Relaxed surfaces of LiCrTe2 (P-3m1)

Miller indices refer to the conventional cell with roughly a = 4.0 Å, c = 6.8 Å. A slab's termination, or an adsorbate's site, needn't be the most stable one. Unless it was free, the lattice is the bulk crystal's, which may come from another functional.

A (0001) slab (4 Cr, 4 Li and 8 Te atoms), relaxed in r2SCAN:
16
Lattice="4.0367 0 0 0 6.9918 0 0 0 27.6355" pbc="T T F"
Li 0 0.018 7.669
Te 0 2.346 8.984
Te 2.018 5.809 8.979
Cr 0 0.029 10.524
Cr 2.018 3.469 10.463
Te 2.018 1.178 11.993
Te 0 4.65 11.973
Li 2.018 3.545 13.803
Li 0 6.943 13.835
Te 0 2.317 15.645
Te 2.018 5.837 15.665
Cr 2.018 3.467 17.114
Cr 0 0.027 17.176
Te 2.018 1.149 18.655
Te 0 4.678 18.659
Li 2.018 3.477 19.97

A (0001) slab (2 Cr, 2 Li and 4 Te atoms, net moment 0.6 μB), relaxed in r2SCAN with the first 4 atoms held:
8
Lattice="4.0367 0 0 -2.0184 3.4959 0 0 0 25.7923" pbc="T T F"
Te 2.018 1.165 10.131
Li 0 0 11.975
Te 0 2.331 13.818
Cr 0 0 15.313
Te 0 2.331 7.16
Cr 0 0 8.606
Te 2.018 1.165 16.969
Li 0 0 18.195

A (10-12) slab (10 Cr, 10 Li and 20 Te atoms), relaxed in r2SCAN:
40
Lattice="4.0367 0 0 0 19.3368 0 0 0 24.4918" pbc="T T F"
Te 2.018 0.452 7.154
Te 2.018 10.12 7.154
Te 2.018 4.162 7.533
Te 2.018 13.831 7.533
Cr 0 2.283 7.564
Cr 0 11.952 7.564
Li 2.018 7.054 7.679
Li 2.018 16.722 7.679
Li 0 4.612 9.636
Te 0 7.592 9.569
Li 0 14.281 9.636
Te 0 17.261 9.569
Cr 2.018 9.476 9.86
Cr 2.018 19.144 9.86
Te 0 1.651 10.165
Te 0 11.319 10.165
Te 2.018 5.042 11.939
Te 2.018 14.71 11.939
Li 2.018 2.084 12.246
Cr 0 6.918 12.246
Li 2.018 11.752 12.246
Cr 0 16.587 12.246
Te 2.018 8.794 12.553
Te 2.018 18.463 12.553
Te 0 2.517 14.326
Te 0 12.186 14.326
Cr 2.018 4.361 14.632
Cr 2.018 14.029 14.632
Te 0 6.244 14.923
Li 0 9.224 14.856
Te 0 15.913 14.923
Li 0 18.893 14.856
Li 2.018 6.783 16.813
Li 2.018 16.451 16.813
Cr 0 1.885 16.927
Cr 0 11.553 16.927
Te 2.018 0.006 16.959
Te 2.018 9.674 16.959
Te 2.018 3.717 17.338
Te 2.018 13.385 17.338

A (10-13) slab (24 Cr, 24 Li and 48 Te atoms), relaxed in r2SCAN:
96
Lattice="8.0735 0 0 0 24.8664 0 0 0 25.5457" pbc="T T F"
Li 0 0.41 7.46
Te 0 3.101 7.462
Te 4.036 3.076 7.489
Li 2.019 12.844 7.46
Te 2.018 15.534 7.462
Te 6.056 15.51 7.489
Cr 2.035 4.76 8.257
Cr 6.038 4.76 8.256
Cr 4.054 17.194 8.256
Cr 8.057 17.193 8.257
Te 0 6.611 8.586
Te 4.036 6.6 8.602
Te 2.018 19.044 8.586
Te 6.056 19.033 8.602
Li 4.049 9.309 9.305
Li 8.061 9.298 9.299
Te 4.046 12.398 9.275
Te 8.065 12.4 9.276
Li 2.031 21.731 9.299
Li 6.043 21.742 9.305
Te 2.027 24.833 9.276
Te 6.046 24.831 9.275
Cr 4.036 1.772 9.92
Cr 6.055 14.205 9.92
Cr 0 1.79 9.981
Cr 2.018 14.224 9.981
Te 2.029 3.535 10.636
Te 6.044 3.535 10.635
Te 4.047 15.968 10.635
Te 8.063 15.968 10.636
Li 2.01 6.57 10.721
Li 6.063 6.573 10.721
Li 0.009 19.004 10.721
Li 4.03 19.006 10.721
Te 2.017 9.502 11.218
Te 6.056 9.505 11.224
Te 0.001 21.936 11.218
Te 4.036 21.939 11.224
Cr 0.008 11.316 11.826
Cr 4.029 11.314 11.826
Cr 2.01 23.749 11.826
Cr 6.063 23.747 11.826
Te -0.001 0.642 12.486
Te 4.038 0.637 12.465
Te 2.019 13.075 12.486
Te 6.054 13.071 12.465
Li 4.038 3.587 12.773
Li 8.072 3.587 12.773
Li 2.02 16.02 12.773
Li 6.054 16.02 12.773
Te -0.001 6.531 13.06
Te 4.038 6.536 13.08
Te 2.019 18.964 13.06
Te 6.054 18.969 13.08
Cr 2.01 8.291 13.72
Cr 6.063 8.292 13.72
Cr 0.008 20.724 13.72
Cr 4.028 20.725 13.72
Te 0.001 10.104 14.328
Te 4.036 10.101 14.322
Te 2.017 22.537 14.328
Te 6.056 22.534 14.322
Li 2.009 0.603 14.824
Li 6.062 0.6 14.825
Li 0.009 13.036 14.824
Li 4.029 13.034 14.825
Te 2.029 3.638 14.91
Te 6.044 3.638 14.911
Te 4.047 16.071 14.911
Te 8.063 16.072 14.91
Cr 0 5.383 15.565
Cr 4.036 5.401 15.626
Cr 2.018 17.816 15.565
Cr 6.055 17.835 15.626
Li 2.031 10.308 16.247
Li 6.043 10.297 16.24
Li 4.049 22.731 16.24
Li 8.061 22.742 16.247
Te 2.027 7.207 16.27
Te 6.046 7.208 16.27
Te 4.046 19.642 16.27
Te 8.064 19.64 16.27
Te 4.036 0.573 16.944
Te 6.056 13.006 16.944
Te 0 0.562 16.96
Te 2.018 12.996 16.96
Cr 2.035 2.413 17.289
Cr 6.038 2.413 17.29
Cr 4.054 14.846 17.29
Cr 8.057 14.846 17.289
Te 0 4.072 18.084
Te 4.036 4.097 18.057
Li 0 6.763 18.086
Te 2.018 16.505 18.084
Te 6.056 16.53 18.057
Li 2.019 19.196 18.086

A (10-11) slab (16 Cr, 16 Li and 32 Te atoms), relaxed in r2SCAN:
64
Lattice="8.0735 0 0 0 15.0749 0 0 0 26.6686" pbc="T T F"
Li 2.022 7.338 7.771
Li 8.07 14.875 7.771
Te 2.017 4.71 8.225
Te 0.002 12.248 8.225
Te 6.057 4.742 8.297
Te 4.035 12.279 8.297
Cr 4.059 3.014 8.843
Cr 6.033 10.551 8.843
Cr 8.053 3.01 8.89
Cr 2.04 10.547 8.89
Te 2.039 1.13 8.986
Te 6.036 1.141 9.019
Te 4.056 8.679 9.019
Te 8.053 8.668 8.986
Li 8.025 5.927 10.046
Li 2.067 13.465 10.045
Li 4.085 5.904 10.06
Li 6.006 13.442 10.06
Te 4.038 3.2 11.515
Te 8.071 3.203 11.544
Te 2.021 10.74 11.544
Te 6.054 10.738 11.515
Cr 2.013 1.334 11.793
Cr 6.059 1.333 11.821
Cr 0.005 8.872 11.793
Cr 4.033 8.87 11.821
Te 2.019 7.006 12.096
Te 6.055 7.007 12.119
Te 0 14.544 12.096
Te 4.037 14.545 12.119
Li 2.017 4.298 13.338
Li 6.054 4.291 13.331
Li 0.001 11.835 13.338
Li 4.038 11.829 13.331
Te 2.018 1.582 14.549
Te 0 9.12 14.549
Te 6.055 1.583 14.572
Te 4.037 9.12 14.572
Cr 2.022 7.256 14.848
Cr 8.069 14.794 14.848
Cr 6.05 7.255 14.875
Cr 4.042 14.793 14.875
Te 4.034 5.386 15.124
Te 6.058 12.924 15.124
Te 0.002 5.389 15.154
Te 2.017 12.926 15.154
Li 0.049 2.685 16.609
Li 3.988 2.662 16.623
Li 1.97 10.223 16.609
Li 6.104 10.199 16.623
Te 1.999 7.448 17.649
Te 0.019 14.986 17.649
Te 6.075 7.459 17.683
Te 4.016 14.997 17.683
Cr 0.022 5.576 17.825
Cr 4.015 5.579 17.778
Cr 1.996 13.113 17.825
Cr 6.076 13.117 17.778
Te 2.02 3.848 18.372
Te 6.053 3.879 18.444
Te 4.038 11.416 18.444
Te 8.071 11.385 18.372
Li 6.058 1.251 18.897
Li 4.033 8.789 18.897
